Relaxed structures from a DFT study of SiF2N(CH3)2 adsorbed on Ni/Si-terminated NiSi(111)

They can include metastable forms and reference structures, such as a clean host or a free molecule. Learned potentials proposed many of the starting structures, and made any amorphous part.

A slab (C2F2H6NNi42Si49), relaxed in rev-vdW-DF2 with the first 51 atoms held:
102
Lattice="12.2077 0 0 -3.6401 9.4845 0 0 0 25" pbc="T T F"
Si 10.925 0.632 6
Si 5.643 3.794 6
Si 0.36 6.955 6
Ni 10.224 2.833 6.214
Ni 4.942 5.995 6.214
Ni -0.341 9.156 6.214
Si 5.426 0.475 6.349
Si 0.144 3.637 6.349
Si 7.069 6.798 6.349
Si 1.746 1.488 6.425
Si 8.671 4.65 6.425
Si 3.389 7.811 6.425
Ni 3.874 2.291 6.56
Ni -1.409 5.453 6.56
Ni 5.516 8.614 6.56
Si 8.455 1.331 6.774
Si 3.172 4.492 6.774
Si -2.11 7.654 6.774
Ni 6.365 2.25 7.511
Ni 1.083 5.412 7.511
Ni 8.008 8.573 7.511
Ni -0.119 1.743 7.78
Ni 6.806 4.905 7.78
Ni 1.523 8.066 7.78
Si 9.998 2.662 8.517
Si 4.716 5.824 8.517
Si -0.567 8.985 8.517
Ni 2.372 1.702 8.731
Ni 9.297 4.863 8.731
Ni 4.015 8.025 8.731
Si 6.102 0.357 8.942
Si 4.499 2.505 8.866
Si 0.82 3.518 8.942
Si -0.783 5.667 8.866
Si 7.745 6.68 8.942
Si 6.142 8.828 8.866
Ni 8.229 1.16 9.077
Ni 2.947 4.321 9.077
Ni -2.336 7.483 9.077
Si 0.603 0.2 9.291
Si 7.528 3.361 9.291
Si 2.246 6.522 9.291
Ni 10.721 1.119 10.028
Ni 5.438 4.28 10.028
Ni 0.156 7.441 10.028
Ni 4.236 0.612 10.296
Ni -1.046 3.773 10.296
Ni 5.879 6.934 10.296
Si 2.147 1.531 11.033
Si 9.072 4.692 11.033
Si 3.789 7.854 11.033
Ni 1.442 3.716 11.234
Ni 8.374 6.882 11.23
Ni 6.703 0.562 11.257
Si 8.855 1.337 11.415
Si 5.159 2.386 11.448
Si 3.579 4.507 11.415
Si -1.696 7.691 11.411
Si -0.126 5.528 11.463
Si 6.806 8.689 11.492
Ni 0.381 0.003 11.575
Ni 7.306 3.168 11.576
Ni 2.02 6.309 11.553
Si -0.319 2.223 11.794
Si 6.61 5.391 11.79
Si 1.317 8.529 11.812
Ni 9.773 3.135 12.53
Ni 4.484 6.303 12.536
Ni -0.799 9.479 12.62
Ni 3.279 2.639 12.862
Ni -2.001 5.777 12.86
Ni 4.913 8.938 12.866
Si 6.531 0.286 13.63
Si 1.257 3.433 13.63
Si 8.181 6.613 13.628
Ni 5.751 2.525 13.651
Ni 0.444 5.66 13.671
Ni 7.336 8.843 13.723
Si 0.887 0.043 13.919
Si 7.88 3.223 13.931
Si 2.571 6.367 13.899
Si 9.484 1.248 14.037
Ni -0.522 1.867 13.987
Si 4.227 4.414 14.022
Ni 6.429 5.022 13.981
Si -1.087 7.558 13.986
Ni 1.111 8.207 14.097
Si -1.098 4.069 14.24
Si 4.178 1.024 14.253
Si 5.82 7.224 14.252
N 4.03 0.991 16.208
Si 0.979 8.666 16.233
H 1.972 0.424 16.323
H 2.281 2.184 16.431
H 5.964 1.846 16.519
C 2.647 1.19 16.728
H 4.597 2.979 16.711
C 4.941 1.951 16.899
F 2.334 8.783 17.105
F -0.05 7.993 17.28
H 2.654 1.105 17.824
H 4.928 1.744 17.98

A slab (C2F2H6NNi42Si49), relaxed in rev-vdW-DF2 with the first 51 atoms held:
102
Lattice="12.2077 0 0 -3.6401 9.4845 0 0 0 25" pbc="T T F"
Si 10.925 0.632 6
Si 5.643 3.794 6
Si 0.36 6.955 6
Ni 10.224 2.833 6.214
Ni 4.942 5.995 6.214
Ni -0.341 9.156 6.214
Si 5.426 0.475 6.349
Si 0.144 3.637 6.349
Si 7.069 6.798 6.349
Si 1.746 1.488 6.425
Si 8.671 4.65 6.425
Si 3.389 7.811 6.425
Ni 3.874 2.291 6.56
Ni -1.409 5.453 6.56
Ni 5.516 8.614 6.56
Si 8.455 1.331 6.774
Si 3.172 4.492 6.774
Si -2.11 7.654 6.774
Ni 6.365 2.25 7.511
Ni 1.083 5.412 7.511
Ni 8.008 8.573 7.511
Ni -0.119 1.743 7.78
Ni 6.806 4.905 7.78
Ni 1.523 8.066 7.78
Si 9.998 2.662 8.517
Si 4.716 5.824 8.517
Si -0.567 8.985 8.517
Ni 2.372 1.702 8.731
Ni 9.297 4.863 8.731
Ni 4.015 8.025 8.731
Si 6.102 0.357 8.942
Si 4.499 2.505 8.866
Si 0.82 3.518 8.942
Si -0.783 5.667 8.866
Si 7.745 6.68 8.942
Si 6.142 8.828 8.866
Ni 8.229 1.16 9.077
Ni 2.947 4.321 9.077
Ni -2.336 7.483 9.077
Si 0.603 0.2 9.291
Si 7.528 3.361 9.291
Si 2.246 6.522 9.291
Ni 10.721 1.119 10.028
Ni 5.438 4.28 10.028
Ni 0.156 7.441 10.028
Ni 4.236 0.612 10.296
Ni -1.046 3.773 10.296
Ni 5.879 6.934 10.296
Si 2.147 1.531 11.033
Si 9.072 4.692 11.033
Si 3.789 7.854 11.033
Ni 1.442 3.716 11.235
Ni 8.374 6.882 11.23
Ni 6.703 0.562 11.256
Si 8.854 1.337 11.414
Si 5.159 2.386 11.449
Si 3.578 4.507 11.415
Si -1.696 7.69 11.412
Si -0.126 5.528 11.463
Si 6.805 8.689 11.492
Ni 0.381 0.003 11.574
Ni 7.306 3.168 11.577
Ni 2.02 6.309 11.553
Si -0.319 2.223 11.794
Si 6.61 5.391 11.79
Si 1.318 8.529 11.811
Ni 9.773 3.135 12.53
Ni 4.483 6.303 12.536
Ni -0.8 9.478 12.619
Ni 3.278 2.64 12.862
Ni -2.001 5.777 12.86
Ni 4.912 8.938 12.866
Si 6.53 0.287 13.629
Si 1.256 3.433 13.63
Si 8.18 6.612 13.628
Ni 5.749 2.523 13.654
Ni 0.444 5.66 13.671
Ni 7.335 8.842 13.723
Si 0.886 0.043 13.917
Si 7.878 3.221 13.931
Si 2.571 6.365 13.9
Si 9.483 1.248 14.037
Ni -0.523 1.867 13.987
Si 4.227 4.414 14.022
Ni 6.428 5.021 13.981
Si -1.086 7.557 13.988
Ni 1.112 8.207 14.097
Si -1.099 4.069 14.239
Si 4.173 1.023 14.254
Si 5.819 7.224 14.252
N 4.021 0.987 16.208
Si 1.01 8.675 16.231
H 1.982 0.354 16.32
H 2.233 2.123 16.423
H 5.926 1.9 16.524
C 2.631 1.142 16.724
H 4.524 2.989 16.721
C 4.901 1.972 16.904
F 2.378 8.83 17.078
F 0.017 7.983 17.301
H 2.639 1.061 17.82
H 4.893 1.76 17.983

A slab (C2F2H6NNi42Si49), relaxed in rev-vdW-DF2 with the first 51 atoms held:
102
Lattice="12.2077 0 0 -3.6401 9.4845 0 0 0 25" pbc="T T F"
Si 10.925 0.632 6
Si 5.643 3.794 6
Si 0.36 6.955 6
Ni 10.224 2.833 6.214
Ni 4.942 5.995 6.214
Ni -0.341 9.156 6.214
Si 5.426 0.475 6.349
Si 0.144 3.637 6.349
Si 7.069 6.798 6.349
Si 1.746 1.488 6.425
Si 8.671 4.65 6.425
Si 3.389 7.811 6.425
Ni 3.874 2.291 6.56
Ni -1.409 5.453 6.56
Ni 5.516 8.614 6.56
Si 8.455 1.331 6.774
Si 3.172 4.492 6.774
Si -2.11 7.654 6.774
Ni 6.365 2.25 7.511
Ni 1.083 5.412 7.511
Ni 8.008 8.573 7.511
Ni -0.119 1.743 7.78
Ni 6.806 4.905 7.78
Ni 1.523 8.066 7.78
Si 9.998 2.662 8.517
Si 4.716 5.824 8.517
Si -0.567 8.985 8.517
Ni 2.372 1.702 8.731
Ni 9.297 4.863 8.731
Ni 4.015 8.025 8.731
Si 6.102 0.357 8.942
Si 4.499 2.505 8.866
Si 0.82 3.518 8.942
Si -0.783 5.667 8.866
Si 7.745 6.68 8.942
Si 6.142 8.828 8.866
Ni 8.229 1.16 9.077
Ni 2.947 4.321 9.077
Ni -2.336 7.483 9.077
Si 0.603 0.2 9.291
Si 7.528 3.361 9.291
Si 2.246 6.522 9.291
Ni 10.721 1.119 10.028
Ni 5.438 4.28 10.028
Ni 0.156 7.441 10.028
Ni 4.236 0.612 10.296
Ni -1.046 3.773 10.296
Ni 5.879 6.934 10.296
Si 2.147 1.531 11.033
Si 9.072 4.692 11.033
Si 3.789 7.854 11.033
Ni 6.719 0.578 11.248
Ni 1.434 3.715 11.235
Ni 8.366 6.878 11.23
Si 8.866 1.346 11.419
Si 3.57 4.497 11.412
Si -1.718 7.671 11.399
Si 5.169 2.386 11.47
Si -0.129 5.53 11.467
Si 6.81 8.687 11.493
Ni 0.373 0.002 11.553
Ni 7.305 3.169 11.589
Ni 2.026 6.329 11.578
Si 1.363 8.546 11.728
Si -0.334 2.22 11.796
Si 6.617 5.388 11.793
Ni 4.507 6.284 12.52
Ni 9.758 3.146 12.554
Ni -0.818 9.43 12.595
Ni 3.288 2.598 12.855
Ni -1.991 5.812 12.907
Ni 4.937 8.929 12.863
Si 6.562 0.278 13.648
Si 1.261 3.404 13.617
Si 8.197 6.626 13.645
Ni 5.711 2.488 13.722
Ni 0.486 5.639 13.661
Ni 7.37 8.849 13.721
Si 0.901 0.179 13.861
Si 2.625 6.277 13.947
Ni 1.24 8.112 13.886
Si 9.475 1.235 14.041
Ni -0.558 1.906 13.997
Si 7.846 3.182 13.953
Si 4.247 4.378 14.013
Ni 6.442 5.008 13.982
Si -0.975 7.531 14.039
Si 4.181 0.863 14.202
Si -1.083 4.104 14.235
Si 5.841 7.214 14.243
N 3.68 0.658 16.086
H 1.881 1.817 16.061
Si -0.837 8.459 16.161
H 3.375 2.728 16.461
C 2.833 1.781 16.605
H 1.956 9.304 16.56
H 5.463 1.596 16.767
C 4.946 0.635 16.901
F -2.129 8.8 17.065
F 0.079 7.631 17.199
H 2.635 1.625 17.675
H 4.694 0.483 17.959

A slab (C2F2H6NNi42Si49), relaxed in rev-vdW-DF2 with the first 51 atoms held:
102
Lattice="12.2077 0 0 -3.6401 9.4845 0 0 0 25" pbc="T T F"
Si 10.925 0.632 6
Si 5.643 3.794 6
Si 0.36 6.955 6
Ni 10.224 2.833 6.214
Ni 4.942 5.995 6.214
Ni -0.341 9.156 6.214
Si 5.426 0.475 6.349
Si 0.144 3.637 6.349
Si 7.069 6.798 6.349
Si 1.746 1.488 6.425
Si 8.671 4.65 6.425
Si 3.389 7.811 6.425
Ni 3.874 2.291 6.56
Ni -1.409 5.453 6.56
Ni 5.516 8.614 6.56
Si 8.455 1.331 6.774
Si 3.172 4.492 6.774
Si -2.11 7.654 6.774
Ni 6.365 2.25 7.511
Ni 1.083 5.412 7.511
Ni 8.008 8.573 7.511
Ni -0.119 1.743 7.78
Ni 6.806 4.905 7.78
Ni 1.523 8.066 7.78
Si 9.998 2.662 8.517
Si 4.716 5.824 8.517
Si -0.567 8.985 8.517
Ni 2.372 1.702 8.731
Ni 9.297 4.863 8.731
Ni 4.015 8.025 8.731
Si 6.102 0.357 8.942
Si 4.499 2.505 8.866
Si 0.82 3.518 8.942
Si -0.783 5.667 8.866
Si 7.745 6.68 8.942
Si 6.142 8.828 8.866
Ni 8.229 1.16 9.077
Ni 2.947 4.321 9.077
Ni -2.336 7.483 9.077
Si 0.603 0.2 9.291
Si 7.528 3.361 9.291
Si 2.246 6.522 9.291
Ni 10.721 1.119 10.028
Ni 5.438 4.28 10.028
Ni 0.156 7.441 10.028
Ni 4.236 0.612 10.296
Ni -1.046 3.773 10.296
Ni 5.879 6.934 10.296
Si 2.147 1.531 11.033
Si 9.072 4.692 11.033
Si 3.789 7.854 11.033
Ni 6.737 0.556 11.216
Ni 1.447 3.733 11.235
Ni 8.348 6.89 11.28
Si 8.864 1.353 11.408
Si 3.582 4.515 11.408
Si -1.71 7.653 11.417
Si 5.178 2.365 11.473
Si -0.098 5.527 11.5
Si 6.808 8.708 11.458
Ni 0.381 0.009 11.583
Ni 7.308 3.165 11.574
Ni 2.039 6.359 11.609
Si -0.307 2.232 11.787
Si 6.607 5.378 11.762
Si 1.326 8.565 11.782
Ni 9.785 3.144 12.537
Ni -0.807 9.449 12.525
Ni 4.46 6.292 12.614
Ni 3.291 2.576 12.824
Ni -1.985 5.763 12.872
Ni 4.927 8.938 12.857
Si 6.549 0.287 13.607
Si 1.297 3.467 13.628
Ni 5.733 2.502 13.704
Ni 0.451 5.687 13.746
Si 8.178 6.561 13.676
Ni 7.383 8.815 13.681
Si 0.947 0.027 13.936
Si 7.87 3.187 13.928
Ni 6.412 4.992 13.932
Ni 1.111 8.183 13.946
Si 9.538 1.244 13.973
Ni -0.468 1.855 13.98
Si 4.207 4.33 13.975
Si -1.075 7.558 14.046
Si 2.589 6.339 14.07
Si 4.191 0.893 14.227
Si 5.821 7.26 14.223
Si -1.067 4.058 14.256
Si 3.43 6.949 16.147
N 5.281 7.318 16.123
H 4.992 9.438 16.236
H 5.873 5.29 16.497
H 6.644 8.871 16.624
C 5.572 8.655 16.737
H 7.135 6.524 16.797
C 6.064 6.294 16.897
F 2.844 8.255 16.881
F 3.32 5.813 17.285
H 5.301 8.633 17.802
H 5.768 6.332 17.955

A slab (C2F2H6NNi42Si49), relaxed in rev-vdW-DF2 with the first 51 atoms held:
102
Lattice="12.2077 0 0 -3.6401 9.4845 0 0 0 25" pbc="T T F"
Si 10.925 0.632 6
Si 5.643 3.794 6
Si 0.36 6.955 6
Ni 10.224 2.833 6.214
Ni 4.942 5.995 6.214
Ni -0.341 9.156 6.214
Si 5.426 0.475 6.349
Si 0.144 3.637 6.349
Si 7.069 6.798 6.349
Si 1.746 1.488 6.425
Si 8.671 4.65 6.425
Si 3.389 7.811 6.425
Ni 3.874 2.291 6.56
Ni -1.409 5.453 6.56
Ni 5.516 8.614 6.56
Si 8.455 1.331 6.774
Si 3.172 4.492 6.774
Si -2.11 7.654 6.774
Ni 6.365 2.25 7.511
Ni 1.083 5.412 7.511
Ni 8.008 8.573 7.511
Ni -0.119 1.743 7.78
Ni 6.806 4.905 7.78
Ni 1.523 8.066 7.78
Si 9.998 2.662 8.517
Si 4.716 5.824 8.517
Si -0.567 8.985 8.517
Ni 2.372 1.702 8.731
Ni 9.297 4.863 8.731
Ni 4.015 8.025 8.731
Si 6.102 0.357 8.942
Si 4.499 2.505 8.866
Si 0.82 3.518 8.942
Si -0.783 5.667 8.866
Si 7.745 6.68 8.942
Si 6.142 8.828 8.866
Ni 8.229 1.16 9.077
Ni 2.947 4.321 9.077
Ni -2.336 7.483 9.077
Si 0.603 0.2 9.291
Si 7.528 3.361 9.291
Si 2.246 6.522 9.291
Ni 10.721 1.119 10.028
Ni 5.438 4.28 10.028
Ni 0.156 7.441 10.028
Ni 4.236 0.612 10.296
Ni -1.046 3.773 10.296
Ni 5.879 6.934 10.296
Si 2.147 1.531 11.033
Si 9.072 4.692 11.033
Si 3.789 7.854 11.033
Ni 6.732 0.554 11.213
Ni 1.441 3.713 11.228
Ni 8.348 6.888 11.268
Si 8.86 1.349 11.399
Si 3.582 4.505 11.426
Si -1.711 7.668 11.409
Si 5.166 2.36 11.489
Si -0.112 5.53 11.492
Si 6.805 8.71 11.475
Ni 0.364 0.009 11.637
Ni 7.3 3.167 11.577
Ni 2.026 6.327 11.581
Si -0.323 2.236 11.789
Si 6.595 5.373 11.752
Si 1.336 8.546 11.787
Ni 9.77 3.146 12.544
Ni -0.765 9.46 12.502
Ni 4.456 6.294 12.595
Ni 3.28 2.608 12.859
Ni -1.995 5.778 12.86
Ni 4.946 8.937 12.862
Si 6.545 0.283 13.6
Si 1.267 3.483 13.628
Si 8.168 6.496 13.617
Ni 5.72 2.518 13.719
Ni 0.411 5.697 13.729
Ni 7.428 8.835 13.815
Si 1.029 0.119 13.938
Si 7.851 3.204 13.941
Ni 6.4 5.006 13.937
Si 9.491 1.266 13.96
Ni -0.482 1.872 13.981
Si 4.192 4.38 14.038
Si 2.538 6.355 13.961
Si -1.073 7.593 14.027
Ni 1.138 8.191 13.98
Si 5.784 7.237 14.216
Si 4.19 0.902 14.256
Si -1.1 4.078 14.267
Si 7.362 8.549 15.979
N 5.758 7.543 16.149
H 4.549 9.303 16.065
H 3.675 7.806 16.502
H 6.674 5.677 16.628
C 4.611 8.367 16.635
F 8.415 7.586 16.733
H 4.912 5.755 16.922
C 5.857 6.314 16.988
F 10.776 0.241 17.056
H 4.761 8.605 17.698
H 6.048 6.601 18.033
